Relaxed structures: K2MgZnF6

In K2MgZnF6, one K atom in 6 was replaced by Na or Cs. All runs used one cell of 30 atoms, in which the atoms and the lattice relaxed.

K2MgZnF6 (I4/mmm), relaxed in PBE (VASP):
{"group": "I4/mmm", "cell": {"a": 5.783, "c": 8.177}, "sites": [["F", "4e", 0, 0, 0.2465], ["F", "8h", 0.2465, 0.2465, 0], ["K", "4d", 0, 0.5, 0.25], ["Mg", "2a", 0, 0, 0], ["Zn", "2b", 0, 0, 0.5]]}

Na substituting for K in K2MgZnF6 (I4/mmm), 1 in 6, relaxed in PBE (VASP):
{"group": "I-4m2", "cell": {"a": 5.764, "c": 24.438}, "sites": [["F", "4f", 0, 0.5, 0.001], ["F", "4f", 0, 0.5, 0.1649], ["F", "4f", 0, 0.5, 0.6675], ["F", "8h", 0.2466, 0.2534, 0.75], ["F", "16j", 0.2439, 0.2511, 0.0818], ["K", "2b", 0, 0, 0.5], ["K", "4e", 0, 0, 0.1657], ["K", "4e", 0, 0, 0.3338], ["Mg", "2d", 0, 0.5, 0.75], ["Mg", "4f", 0, 0.5, 0.0824], ["Na", "2a", 0, 0, 0], ["Zn", "2c", 0, 0.5, 0.25], ["Zn", "4f", 0, 0.5, 0.5826]]}

Cs substituting for K in K2MgZnF6 (I4/mmm), 1 in 6, relaxed in PBE (VASP):
{"group": "I-4m2", "cell": {"a": 5.829, "c": 24.711}, "sites": [["Cs", "2a", 0, 0, 0], ["F", "4f", 0, 0.5, 0.0015], ["F", "4f", 0, 0.5, 0.1667], ["F", "4f", 0, 0.5, 0.6687], ["F", "8h", 0.2464, 0.2536, 0.75], ["F", "16j", 0.2421, 0.2486, 0.4136], ["K", "2b", 0, 0, 0.5], ["K", "4e", 0, 0, 0.1684], ["K", "4e", 0, 0, 0.3322], ["Mg", "2d", 0, 0.5, 0.75], ["Mg", "4f", 0, 0.5, 0.0853], ["Zn", "2c", 0, 0.5, 0.25], ["Zn", "4f", 0, 0.5, 0.585]]}
